Relaxed structures from a DFT study of these cases:
- MoO2Cl2 adsorbed on a full inhibitor layer of butanal (bound by butanal → C4H7O* + ½ H2; 4.0 per nm²) on bare W(110)
- the reaction MoO2Cl2 → MoOCl2* + O* at a full inhibitor layer of butanal (bound by butanal → C4H7O* + ½ H2; 4.0 per nm²) on bare W(110)
- the reaction MoO2Cl2 → MoO2Cl* + Cl* at a full inhibitor layer of butanal (bound by butanal → C4H7O* + ½ H2; 4.0 per nm²) on bare W(110)
- the reaction [C4H7O]* + MoO2Cl2 → Cl* + [C4H7O]MoO2Cl* at a full inhibitor layer of butanal (bound by butanal → C4H7O* + ½ H2; 4.0 per nm²) on bare W(110)
- MoO2Cl2 adsorbed on a full inhibitor layer of butanal (bound by butanal → C4H7O* + ½ H2; 4.0 per nm²), less one molecule per cell, on bare W(110)
- the reaction MoO2Cl2 → MoO2Cl* + Cl* at a full inhibitor layer of butanal (bound by butanal → C4H7O* + ½ H2; 4.0 per nm²), less one molecule per cell, on bare W(110)

They can include metastable forms and reference structures, such as a clean host or a free molecule. Learned potentials proposed many of the starting structures, and made any amorphous part.

A slab (C20Cl2H35MoO7W84), relaxed in r2SCAN+rVV10 with the first 42 atoms held:
149
Lattice="12.9382 0 0 -5.9863 11.47 0 0 0 25" pbc="T T F"
W 3.862 0.273 6
W 11.586 0.819 6
W 6.373 1.365 6
W 1.159 1.912 6
W 8.883 2.458 6
W 3.669 3.004 6
W -1.545 3.55 6
W 6.179 4.096 6
W 0.965 4.643 6
W 8.69 5.189 6
W 3.476 5.735 6
W -1.738 6.281 6
W 5.986 6.827 6
W 0.772 7.374 6
W 8.497 7.92 6
W 3.283 8.466 6
W -1.931 9.012 6
W 5.793 9.558 6
W 0.579 10.104 6
W -4.635 10.651 6
W 3.09 11.197 6
W 0 0 8.235
W 7.724 0.546 8.235
W 2.51 1.092 8.235
W 10.235 1.639 8.235
W 5.021 2.185 8.235
W -0.193 2.731 8.235
W 7.531 3.277 8.235
W 2.317 3.823 8.235
W 10.042 4.37 8.235
W 4.828 4.916 8.235
W -0.386 5.462 8.235
W 7.338 6.008 8.235
W 2.124 6.554 8.235
W -3.09 7.101 8.235
W 4.635 7.647 8.235
W -0.579 8.193 8.235
W 7.145 8.739 8.235
W 1.931 9.285 8.235
W -3.283 9.832 8.235
W 4.441 10.378 8.235
W -0.772 10.924 8.235
W 6.372 1.35 10.413
W 8.705 5.194 10.414
W 0.79 7.377 10.45
W 3.845 0.263 10.473
W 11.601 0.825 10.488
W 1.173 1.921 10.453
W 8.885 2.461 10.471
W 3.663 3.015 10.491
W -1.537 3.562 10.457
W 6.184 4.084 10.474
W 0.954 4.654 10.501
W 3.499 5.721 10.489
W -1.739 6.265 10.486
W 5.972 6.819 10.491
W 8.489 7.932 10.487
W 3.281 8.473 10.463
W -1.956 9.012 10.464
W 5.792 9.545 10.47
W 0.577 10.118 10.493
W -4.652 10.657 10.487
W 3.081 11.195 10.46
W 0.006 0.013 12.6
W 10.245 1.62 12.563
W 5.029 2.126 12.621
W 7.532 3.269 12.558
W 2.289 3.812 12.637
W 7.3 5.956 12.602
W -0.61 8.175 12.629
W 2.528 1.108 12.669
W -0.424 5.426 12.661
W 2.159 6.633 12.723
W -3.135 7.023 12.676
W 4.569 7.648 12.658
W 7.057 8.749 12.702
W 1.923 9.275 12.675
W 4.39 10.399 12.721
W -0.785 10.923 12.661
W 7.73 0.604 12.774
W -0.173 2.742 12.792
W 10.043 4.33 12.778
W 4.828 4.895 12.81
W -3.303 9.841 12.777
O 0.29 9.684 13.846
O 5.913 8.066 14.336
O 3.54 4.152 14.356
O -0.265 7.03 14.426
C 9.467 0.392 14.459
C 3.967 1.753 14.591
C 4.417 3.127 14.645
C -1.211 4.055 14.582
C 6.416 5.694 14.639
C 6.862 7.084 14.598
O 8.096 0.509 14.693
H 9.981 1.356 14.72
H 2.836 1.693 14.693
O 10.326 4.107 14.691
O -2.965 6.991 14.714
C 1.08 7.316 14.738
Mo -1.952 8.456 14.822
H 5.323 5.693 14.859
C 4.203 10.659 14.909
C -0.57 2.774 14.957
H -0.765 4.945 15.043
C 1.956 6.281 15.067
H 12.137 0.073 15.208
H 7.178 3.749 15.24
H 1.531 5.295 15.201
H 1.214 8.291 15.196
Cl -3.833 9.886 15.217
H 11.601 2.098 15.327
H 7.624 7.407 15.306
H -1.375 11.288 15.324
H 5.124 3.391 15.428
H 3.515 9.956 15.39
H 8.272 5.082 15.508
C 4.655 0.87 15.623
H 5.72 1.123 15.647
H 1.424 3.379 15.575
C 7.219 4.799 15.578
H 3.526 7.59 15.736
C 5.458 10.865 15.74
H 5.982 9.912 15.82
C 0.573 2.808 15.96
H 3.849 5.88 15.974
C 3.067 6.638 16.026
H 0.943 1.781 16.067
Cl -0.929 8.999 16.879
H 2.993 0.71 17.01
C 4.04 1.022 17.011
C 6.759 4.896 17.032
H 10.618 0.899 17.086
C 5.17 11.419 17.135
H 5.715 4.593 17.151
H 4.082 2.064 17.343
C 0.157 3.354 17.325
H -0.152 4.4 17.258
H 6.845 5.924 17.391
C 2.546 6.716 17.462
H 1.77 7.478 17.56
H 12.079 0.11 17.697
H 4.571 0.405 17.736
H -0.683 2.788 17.732
H 7.37 4.261 17.676
H 4.548 10.72 17.7
H 2.114 5.761 17.77
H 0.983 3.295 18.039
H 3.356 6.958 18.154

A slab (C20Cl2H35MoO7W84), relaxed in r2SCAN+rVV10 with the first 42 atoms held:
149
Lattice="12.9382 0 0 -5.9863 11.47 0 0 0 25" pbc="T T F"
W 3.862 0.273 6
W 11.586 0.819 6
W 6.373 1.365 6
W 1.159 1.912 6
W 8.883 2.458 6
W 3.669 3.004 6
W -1.545 3.55 6
W 6.179 4.096 6
W 0.965 4.643 6
W 8.69 5.189 6
W 3.476 5.735 6
W -1.738 6.281 6
W 5.986 6.827 6
W 0.772 7.374 6
W 8.497 7.92 6
W 3.283 8.466 6
W -1.931 9.012 6
W 5.793 9.558 6
W 0.579 10.104 6
W -4.635 10.651 6
W 3.09 11.197 6
W 0 0 8.235
W 7.724 0.546 8.235
W 2.51 1.092 8.235
W 10.235 1.639 8.235
W 5.021 2.185 8.235
W -0.193 2.731 8.235
W 7.531 3.277 8.235
W 2.317 3.823 8.235
W 10.042 4.37 8.235
W 4.828 4.916 8.235
W -0.386 5.462 8.235
W 7.338 6.008 8.235
W 2.124 6.554 8.235
W -3.09 7.101 8.235
W 4.635 7.647 8.235
W -0.579 8.193 8.235
W 7.145 8.739 8.235
W 1.931 9.285 8.235
W -3.283 9.832 8.235
W 4.441 10.378 8.235
W -0.772 10.924 8.235
W 6.369 1.347 10.429
W 8.708 5.199 10.43
W 0.781 7.362 10.426
W 3.864 0.267 10.515
W 11.593 0.836 10.482
W 1.179 1.898 10.475
W 8.88 2.469 10.477
W 3.668 3.009 10.505
W -1.538 3.555 10.454
W 6.189 4.093 10.477
W 0.966 4.631 10.472
W 3.484 5.727 10.486
W -1.74 6.271 10.474
W 5.967 6.826 10.493
W 8.485 7.904 10.48
W 3.278 8.481 10.463
W -1.942 8.995 10.452
W 5.785 9.559 10.478
W 0.577 10.11 10.463
W -4.67 10.664 10.473
W 3.085 11.209 10.453
W 10.239 1.638 12.561
W 7.546 3.274 12.561
W 2.277 3.811 12.626
W -0.383 5.4 12.571
W 7.311 5.989 12.619
W 4.582 7.665 12.643
W 1.916 9.3 12.573
W -3.35 9.804 12.568
W 0.041 0.026 12.655
W 5.048 2.221 12.66
W 2.11 6.619 12.72
W -3.09 7.089 12.749
W -0.557 8.128 12.664
W 7.035 8.724 12.732
W -0.762 10.909 12.672
W 7.663 0.538 12.776
W 2.63 1.125 12.819
W -0.161 2.684 12.804
W 10.045 4.361 12.782
W 4.831 4.932 12.828
W 4.378 10.426 12.756
O -2.374 10.939 14.002
O 3.431 4.376 14.335
C 9.418 0.468 14.437
O 5.811 8.075 14.355
C -1.174 4.207 14.481
C 1.148 8.036 14.472
C 4.068 2.021 14.649
C 4.409 3.437 14.615
C 6.389 5.739 14.647
C 6.801 7.137 14.608
Cl -5.008 10.076 14.622
O 8.064 0.633 14.696
H 9.974 1.432 14.659
O 10.398 4.332 14.708
H -0.642 5.175 14.722
O -3.045 7.469 14.713
O -0.239 7.946 14.729
Mo -1.992 8.976 14.708
H 2.958 1.911 14.83
H 1.543 9.038 14.778
H 5.298 5.743 14.87
C 1.932 6.884 14.923
C 4.127 10.742 14.942
C -0.474 3.008 14.974
H 7.16 3.812 15.289
H 1.27 6.1 15.299
H 7.549 7.477 15.322
H 3.386 10.037 15.328
H -1.205 2.314 15.393
H 5.061 3.765 15.419
H 1.403 3.908 15.546
H 8.255 5.154 15.512
H 3.71 7.936 15.542
H 11.925 0.218 15.622
H 5.01 0.279 15.586
C 7.203 4.869 15.602
C 4.87 1.339 15.761
H 5.877 1.769 15.753
C 3.038 7.162 15.924
C 0.66 3.221 15.962
H 3.639 6.255 16.033
C 5.188 10.986 16
H 1.178 2.265 16.101
H 5.713 10.048 16.195
Cl -1.549 9.64 16.921
H 10.063 1.007 17.131
C 4.209 1.552 17.12
C 6.762 5.004 17.059
H 3.246 1.038 17.163
H -0.325 4.712 17.202
H 5.718 4.707 17.199
H 1.886 8.486 17.214
C 10.572 0.053 17.297
H 4.037 2.614 17.318
C 0.167 3.742 17.311
C 2.486 7.575 17.288
H 6.857 6.039 17.394
H 7.378 4.381 17.709
H 1.843 6.795 17.702
H 3.849 10.827 17.705
H -0.557 3.054 17.754
H 4.831 1.149 17.921
H 0.995 3.861 18.014
H 3.295 7.761 17.999
H 11.344 0.212 18.054

A slab (C20Cl2H35MoO7W84), relaxed in r2SCAN+rVV10 with the first 42 atoms held:
149
Lattice="12.9382 0 0 -5.9863 11.47 0 0 0 25" pbc="T T F"
W 3.862 0.273 6
W 11.586 0.819 6
W 6.373 1.365 6
W 1.159 1.912 6
W 8.883 2.458 6
W 3.669 3.004 6
W -1.545 3.55 6
W 6.179 4.096 6
W 0.965 4.643 6
W 8.69 5.189 6
W 3.476 5.735 6
W -1.738 6.281 6
W 5.986 6.827 6
W 0.772 7.374 6
W 8.497 7.92 6
W 3.283 8.466 6
W -1.931 9.012 6
W 5.793 9.558 6
W 0.579 10.104 6
W -4.635 10.651 6
W 3.09 11.197 6
W 0 0 8.235
W 7.724 0.546 8.235
W 2.51 1.092 8.235
W 10.235 1.639 8.235
W 5.021 2.185 8.235
W -0.193 2.731 8.235
W 7.531 3.277 8.235
W 2.317 3.823 8.235
W 10.042 4.37 8.235
W 4.828 4.916 8.235
W -0.386 5.462 8.235
W 7.338 6.008 8.235
W 2.124 6.554 8.235
W -3.09 7.101 8.235
W 4.635 7.647 8.235
W -0.579 8.193 8.235
W 7.145 8.739 8.235
W 1.931 9.285 8.235
W -3.283 9.832 8.235
W 4.441 10.378 8.235
W -0.772 10.924 8.235
W 6.378 1.364 10.404
W -1.543 3.55 10.443
W 8.698 5.192 10.419
W 0.769 7.365 10.441
W 3.079 11.199 10.445
W 3.854 0.254 10.498
W 11.601 0.819 10.478
W 1.173 1.91 10.454
W 8.879 2.463 10.474
W 3.668 3.016 10.491
W 6.182 4.085 10.483
W 0.961 4.644 10.471
W 3.489 5.724 10.491
W -1.751 6.271 10.47
W 5.967 6.822 10.502
W 8.494 7.93 10.508
W 3.271 8.468 10.475
W -1.959 8.997 10.496
W 5.791 9.539 10.473
W 0.574 10.11 10.474
W -4.655 10.652 10.491
W 12.923 0.004 12.612
W 10.253 1.614 12.555
W 7.531 3.262 12.565
W 2.283 3.852 12.64
W -0.396 5.41 12.567
W 7.304 5.962 12.611
W 1.921 9.277 12.579
W -0.699 10.984 12.592
W 2.491 1.147 12.672
W 5.007 2.153 12.654
W -3.096 7.014 12.704
W 4.58 7.643 12.665
W -0.572 8.068 12.701
W 7.052 8.758 12.721
W 4.396 10.401 12.723
W 7.707 0.531 12.779
W -0.175 2.7 12.778
W 10.04 4.322 12.757
W 4.819 4.893 12.822
W 2.125 6.608 12.758
W -3.381 9.861 12.799
O -1.629 10.055 14.043
O 5.916 8.049 14.35
C 9.524 0.416 14.446
O 3.484 4.266 14.362
C -1.179 4.173 14.47
C 1.195 7.995 14.513
C 3.89 1.845 14.622
C 4.363 3.223 14.635
C 6.851 7.051 14.613
O 8.165 0.53 14.696
H 10.044 1.404 14.65
H 2.755 1.826 14.688
O 10.384 4.24 14.678
H -0.681 5.147 14.745
C 6.384 5.67 14.653
O -3.027 6.933 14.741
O -0.199 7.92 14.713
H 1.574 9.009 14.798
H 5.301 5.669 14.907
C 4.291 10.72 14.918
C -0.47 2.979 14.953
C 1.994 6.873 14.984
Mo -2.161 8.459 15.026
H 12.222 0.165 15.159
H 7.149 3.708 15.199
H 1.345 6.063 15.325
H 7.611 7.362 15.326
Cl -4.171 9.798 15.278
H 11.743 2.28 15.368
H 5.056 3.481 15.431
H 8.269 5.031 15.442
H 3.639 9.998 15.411
H 1.414 3.864 15.536
C 7.217 4.754 15.549
H 4.07 7.282 15.553
H -1.634 11.446 15.619
C 5.553 10.966 15.72
C 4.497 1.039 15.772
H 5.581 1.201 15.769
H 6.082 10.018 15.824
C 0.661 3.182 15.944
C 3.089 7.164 16.016
H 1.168 2.222 16.081
H 2.874 8.126 16.498
H 3.344 5.109 16.664
H 10.731 1.04 17.03
C 6.825 4.829 17.023
C 11.272 0.092 17.1
C 3.901 1.426 17.124
C 3.151 6.092 17.098
H 2.843 1.158 17.172
H 5.786 4.53 17.185
H -0.292 4.687 17.197
H 3.985 2.499 17.319
C 0.169 3.699 17.294
Cl -1.605 8.876 17.269
H 6.935 5.851 17.395
H 12.204 0.271 17.642
H 7.463 4.181 17.626
H 2.203 6.036 17.638
H -0.58 3.027 17.719
H 4.673 10.881 17.696
H 3.939 6.311 17.822
H 4.41 0.892 17.927
H 0.992 3.782 18.007

A slab (C20Cl2H35MoO7W84), relaxed in r2SCAN+rVV10 with the first 42 atoms held:
149
Lattice="12.9382 0 0 -5.9863 11.47 0 0 0 25" pbc="T T F"
W 3.862 0.273 6
W 11.586 0.819 6
W 6.373 1.365 6
W 1.159 1.912 6
W 8.883 2.458 6
W 3.669 3.004 6
W -1.545 3.55 6
W 6.179 4.096 6
W 0.965 4.643 6
W 8.69 5.189 6
W 3.476 5.735 6
W -1.738 6.281 6
W 5.986 6.827 6
W 0.772 7.374 6
W 8.497 7.92 6
W 3.283 8.466 6
W -1.931 9.012 6
W 5.793 9.558 6
W 0.579 10.104 6
W -4.635 10.651 6
W 3.09 11.197 6
W 0 0 8.235
W 7.724 0.546 8.235
W 2.51 1.092 8.235
W 10.235 1.639 8.235
W 5.021 2.185 8.235
W -0.193 2.731 8.235
W 7.531 3.277 8.235
W 2.317 3.823 8.235
W 10.042 4.37 8.235
W 4.828 4.916 8.235
W -0.386 5.462 8.235
W 7.338 6.008 8.235
W 2.124 6.554 8.235
W -3.09 7.101 8.235
W 4.635 7.647 8.235
W -0.579 8.193 8.235
W 7.145 8.739 8.235
W 1.931 9.285 8.235
W -3.283 9.832 8.235
W 4.441 10.378 8.235
W -0.772 10.924 8.235
W 6.37 1.35 10.426
W -1.541 3.554 10.45
W 8.709 5.201 10.434
W 0.764 7.37 10.443
W -1.944 8.987 10.447
W 3.084 11.21 10.445
W 3.875 0.27 10.511
W 11.606 0.823 10.48
W 1.183 1.904 10.463
W 8.879 2.465 10.474
W 3.665 3.008 10.505
W 6.189 4.091 10.481
W 0.96 4.64 10.474
W 3.484 5.728 10.485
W -1.754 6.276 10.488
W 5.967 6.821 10.505
W 8.485 7.905 10.48
W 3.276 8.472 10.463
W 5.793 9.543 10.472
W 0.573 10.117 10.47
W -4.655 10.669 10.464
W 10.249 1.62 12.547
W 7.537 3.265 12.564
W 2.277 3.813 12.613
W -0.388 5.415 12.573
W 7.319 5.972 12.619
W 1.929 9.305 12.554
W -3.35 9.773 12.558
W -0.764 10.939 12.648
W 6.947 11.464 12.615
W 5.03 2.212 12.667
W 2.114 6.612 12.728
W 4.588 7.676 12.663
W -0.576 8.132 12.72
W 7.075 8.772 12.722
W 4.385 10.409 12.73
W 7.677 0.536 12.784
W 2.575 1.088 12.825
W -0.15 2.698 12.777
W 10.04 4.338 12.757
W 4.825 4.908 12.831
W -3.072 7.118 12.79
O -2.455 10.914 13.976
O 3.406 4.365 14.336
O 5.91 8.049 14.333
C 9.504 0.449 14.439
C 1.159 8.082 14.433
C -1.164 4.145 14.463
H 10.038 1.433 14.636
C 4.016 1.995 14.633
C 4.365 3.408 14.617
C 6.334 5.674 14.641
C 6.813 7.039 14.63
O -0.199 8.15 14.65
O 8.148 0.582 14.695
O 10.401 4.176 14.678
H -0.687 5.138 14.721
H 1.658 9.077 14.655
H 2.898 1.883 14.793
H 5.236 5.72 14.843
C 1.923 6.926 14.916
C 4.255 10.748 14.921
C -0.414 2.984 14.959
H 12.211 0.149 15.134
Mo -3.169 9.164 15.071
H 7.014 3.705 15.264
H 1.238 6.166 15.306
Cl -2.855 6.858 15.288
H -1.112 2.255 15.371
H 5.011 3.72 15.43
H 7.538 7.338 15.375
H 3.587 10.054 15.436
H 1.435 3.945 15.524
H 8.174 4.986 15.484
H 3.739 7.93 15.502
H 4.906 0.231 15.571
C 7.112 4.755 15.582
C 4.796 1.295 15.749
H 5.813 1.701 15.744
O -4.693 9.407 15.718
C 5.529 10.976 15.709
H 6.043 10.024 15.822
C 0.706 3.249 15.948
C 3.036 7.197 15.91
H 1.243 2.31 16.117
H 3.604 6.272 16.054
Cl -1.677 9.656 16.816
H 10.75 1.087 17.006
C 6.701 4.907 17.046
C 11.272 0.129 17.082
C 4.14 1.521 17.108
H -0.323 4.749 17.144
H 1.942 8.617 17.142
H 3.164 1.033 17.15
H 5.642 4.681 17.2
H 3.998 2.586 17.313
C 0.188 3.791 17.279
C 2.5 7.684 17.255
H 6.871 5.932 17.385
H 12.214 0.293 17.61
H -0.524 3.099 17.735
H 7.283 4.24 17.683
H 1.817 6.95 17.691
H 4.666 10.938 17.693
H 4.75 1.094 17.905
H 1.008 3.946 17.985
H 3.312 7.857 17.965

A slab (C20Cl2H35MoO7W84), relaxed in r2SCAN+rVV10 with the first 42 atoms held:
149
Lattice="12.9382 0 0 -5.9863 11.47 0 0 0 25" pbc="T T F"
W 3.862 0.273 6
W 11.586 0.819 6
W 6.373 1.365 6
W 1.159 1.912 6
W 8.883 2.458 6
W 3.669 3.004 6
W -1.545 3.55 6
W 6.179 4.096 6
W 0.965 4.643 6
W 8.69 5.189 6
W 3.476 5.735 6
W -1.738 6.281 6
W 5.986 6.827 6
W 0.772 7.374 6
W 8.497 7.92 6
W 3.283 8.466 6
W -1.931 9.012 6
W 5.793 9.558 6
W 0.579 10.104 6
W -4.635 10.651 6
W 3.09 11.197 6
W 0 0 8.235
W 7.724 0.546 8.235
W 2.51 1.092 8.235
W 10.235 1.639 8.235
W 5.021 2.185 8.235
W -0.193 2.731 8.235
W 7.531 3.277 8.235
W 2.317 3.823 8.235
W 10.042 4.37 8.235
W 4.828 4.916 8.235
W -0.386 5.462 8.235
W 7.338 6.008 8.235
W 2.124 6.554 8.235
W -3.09 7.101 8.235
W 4.635 7.647 8.235
W -0.579 8.193 8.235
W 7.145 8.739 8.235
W 1.931 9.285 8.235
W -3.283 9.832 8.235
W 4.441 10.378 8.235
W -0.772 10.924 8.235
W 6.378 1.364 10.404
W -1.543 3.55 10.444
W 8.699 5.192 10.419
W 0.767 7.367 10.438
W 3.08 11.199 10.447
W 3.855 0.253 10.5
W 11.602 0.819 10.479
W 1.173 1.91 10.455
W 8.879 2.463 10.474
W 3.667 3.016 10.492
W 6.182 4.085 10.483
W 0.96 4.643 10.47
W 3.49 5.723 10.489
W -1.751 6.27 10.469
W 5.967 6.821 10.501
W 8.494 7.93 10.507
W 3.271 8.47 10.473
W -1.959 8.997 10.495
W 5.791 9.539 10.474
W 0.575 10.11 10.475
W -4.654 10.652 10.493
W 12.924 0.002 12.614
W 10.255 1.616 12.555
W 7.531 3.262 12.565
W 2.284 3.852 12.643
W -0.4 5.411 12.566
W 7.306 5.961 12.609
W 1.927 9.275 12.581
W -0.696 10.986 12.591
W 2.493 1.145 12.672
W 5.008 2.154 12.654
W 2.118 6.604 12.745
W -3.096 7.015 12.705
W 4.577 7.641 12.664
W -0.574 8.072 12.699
W 7.05 8.756 12.718
W 4.397 10.403 12.727
W 7.707 0.531 12.78
W -0.174 2.701 12.781
W 10.038 4.321 12.76
W 4.817 4.893 12.827
W -3.384 9.86 12.802
O -1.621 10.04 14.032
O 5.91 8.057 14.346
C 9.531 0.425 14.445
O 3.482 4.258 14.368
C -1.18 4.178 14.467
C 1.22 7.989 14.517
H 10.052 1.413 14.649
C 3.892 1.838 14.622
C 4.36 3.217 14.642
C 6.384 5.68 14.645
C 6.848 7.062 14.608
O 8.171 0.541 14.696
H 2.757 1.813 14.687
O 10.384 4.239 14.681
H -0.687 5.157 14.735
O -3.026 6.929 14.744
O -0.173 7.944 14.711
H 1.625 8.991 14.807
H 5.295 5.691 14.878
C 4.292 10.729 14.924
C -0.457 2.994 14.957
C 1.984 6.833 14.969
Mo -2.145 8.446 15.027
H 12.227 0.167 15.154
H 7.124 3.724 15.24
H 1.315 6.058 15.348
H 7.605 7.374 15.323
Cl -4.139 9.799 15.288
H -1.174 2.291 15.382
H 5.052 3.475 15.439
H 3.632 10.023 15.432
H 1.429 3.893 15.511
H 8.245 5.043 15.492
H 3.803 7.841 15.541
C 7.188 4.774 15.575
H -1.585 11.436 15.595
C 5.56 10.971 15.719
C 4.504 1.03 15.769
H 5.581 1.232 15.788
H 6.086 10.022 15.823
C 0.676 3.225 15.94
C 3.118 7.088 15.943
H 3.696 6.165 16.049
H 1.182 2.269 16.105
H 10.748 1.051 17.03
C 6.748 4.884 17.034
C 11.287 0.102 17.1
H 2.823 1.059 17.138
C 3.869 1.373 17.114
H -0.285 4.764 17.146
H 5.697 4.613 17.163
H 2.037 8.459 17.244
H 3.904 2.446 17.324
C 0.189 3.787 17.275
C 2.606 7.528 17.314
Cl -1.594 8.823 17.279
H 6.871 5.908 17.393
H 12.223 0.28 17.635
H -0.547 3.123 17.734
H 7.346 4.23 17.671
H 1.942 6.775 17.744
H 4.691 10.893 17.701
H 4.386 0.85 17.92
H 1.019 3.908 17.976
H 3.433 7.689 18.009

A slab (C20H35O5W84), relaxed in r2SCAN+rVV10 with the first 42 atoms held:
144
Lattice="12.9382 0 0 -5.9863 11.47 0 0 0 25" pbc="T T F"
W 3.862 0.273 6
W 11.586 0.819 6
W 6.373 1.365 6
W 1.159 1.912 6
W 8.883 2.458 6
W 3.669 3.004 6
W -1.545 3.55 6
W 6.179 4.096 6
W 0.965 4.643 6
W 8.69 5.189 6
W 3.476 5.735 6
W -1.738 6.281 6
W 5.986 6.827 6
W 0.772 7.374 6
W 8.497 7.92 6
W 3.283 8.466 6
W -1.931 9.012 6
W 5.793 9.558 6
W 0.579 10.104 6
W -4.635 10.651 6
W 3.09 11.197 6
W 0 0 8.235
W 7.724 0.546 8.235
W 2.51 1.092 8.235
W 10.235 1.639 8.235
W 5.021 2.185 8.235
W -0.193 2.731 8.235
W 7.531 3.277 8.235
W 2.317 3.823 8.235
W 10.042 4.37 8.235
W 4.828 4.916 8.235
W -0.386 5.462 8.235
W 7.338 6.008 8.235
W 2.124 6.554 8.235
W -3.09 7.101 8.235
W 4.635 7.647 8.235
W -0.579 8.193 8.235
W 7.145 8.739 8.235
W 1.931 9.285 8.235
W -3.283 9.832 8.235
W 4.441 10.378 8.235
W -0.772 10.924 8.235
W 6.375 1.349 10.413
W 8.696 5.176 10.415
W -1.952 9.015 10.445
W 3.862 0.268 10.478
W 11.602 0.823 10.483
W 1.169 1.909 10.473
W 8.878 2.462 10.477
W 3.653 3.017 10.498
W -1.541 3.555 10.454
W 6.18 4.085 10.492
W 0.961 4.647 10.477
W 3.482 5.721 10.489
W -1.751 6.292 10.484
W 5.969 6.818 10.49
W 0.757 7.382 10.458
W 8.495 7.902 10.478
W 3.272 8.463 10.477
W 5.798 9.541 10.476
W 0.563 10.109 10.485
W -4.651 10.647 10.487
W 3.082 11.202 10.45
W 10.255 1.642 12.558
W 5.053 2.154 12.612
W 7.545 3.258 12.591
W -0.375 5.453 12.562
W 7.324 5.961 12.616
W -3.093 7.126 12.599
W 1.933 9.271 12.575
W -3.312 9.807 12.612
W -0.794 10.915 12.61
W 2.51 1.058 12.673
W 2.313 3.834 12.679
W 4.598 7.635 12.661
W 7.102 8.727 12.721
W 4.409 10.396 12.71
W 6.949 11.461 12.657
W 7.71 0.525 12.776
W -0.176 2.716 12.792
W 10.027 4.364 12.767
W 4.826 4.919 12.784
W 2.111 6.575 12.778
W -0.624 8.184 12.815
C 9.535 0.422 14.433
O 3.625 3.985 14.366
C -1.146 4.272 14.444
O 5.937 8.083 14.359
C 3.919 1.553 14.531
C 1.19 8.075 14.471
H 10.039 1.431 14.618
H 2.774 1.537 14.635
H -0.599 5.25 14.645
C 6.383 5.692 14.646
C 6.858 7.073 14.623
O 8.179 0.51 14.702
C 4.427 2.893 14.69
O 10.435 4.424 14.695
O -0.173 8.216 14.72
H 1.735 9.046 14.692
H 5.284 5.7 14.847
H -1.191 11.02 14.815
C 4.35 10.754 14.9
H 12.253 0.282 15.039
C -0.432 3.094 14.963
C 1.898 6.882 14.964
H 7.105 3.733 15.246
C 4.569 0.481 15.395
H -1.15 2.401 15.403
H 1.178 6.182 15.394
H 7.608 7.373 15.353
H 3.739 10.022 15.433
H 5.126 3.11 15.492
H 1.45 4.02 15.476
H 3.778 7.798 15.493
C 7.142 4.776 15.602
H 8.201 5.047 15.579
C 5.646 11.045 15.633
H 6.221 10.12 15.704
H 5.538 0.843 15.754
C 0.718 3.34 15.923
C 3.052 7.1 15.924
H 1.247 2.392 16.08
H 3.578 6.148 16.051
H -3.248 11.098 16.165
C 3.677 0.037 16.549
C 11.426 0.168 17.027
H 10.827 1.081 16.988
C 6.614 4.858 17.033
H 5.558 4.581 17.088
H -0.261 4.859 17.131
H -1.819 10.739 17.149
H 3.441 0.887 17.195
H 2.079 8.579 17.186
C 0.248 3.901 17.265
C 2.587 7.616 17.285
H 6.702 5.878 17.415
H 12.38 0.407 17.504
H -0.456 3.22 17.749
H 7.175 4.198 17.697
H 1.881 6.92 17.745
H 4.91 10.925 17.664
H 1.089 4.06 17.945
H 3.429 7.748 17.969
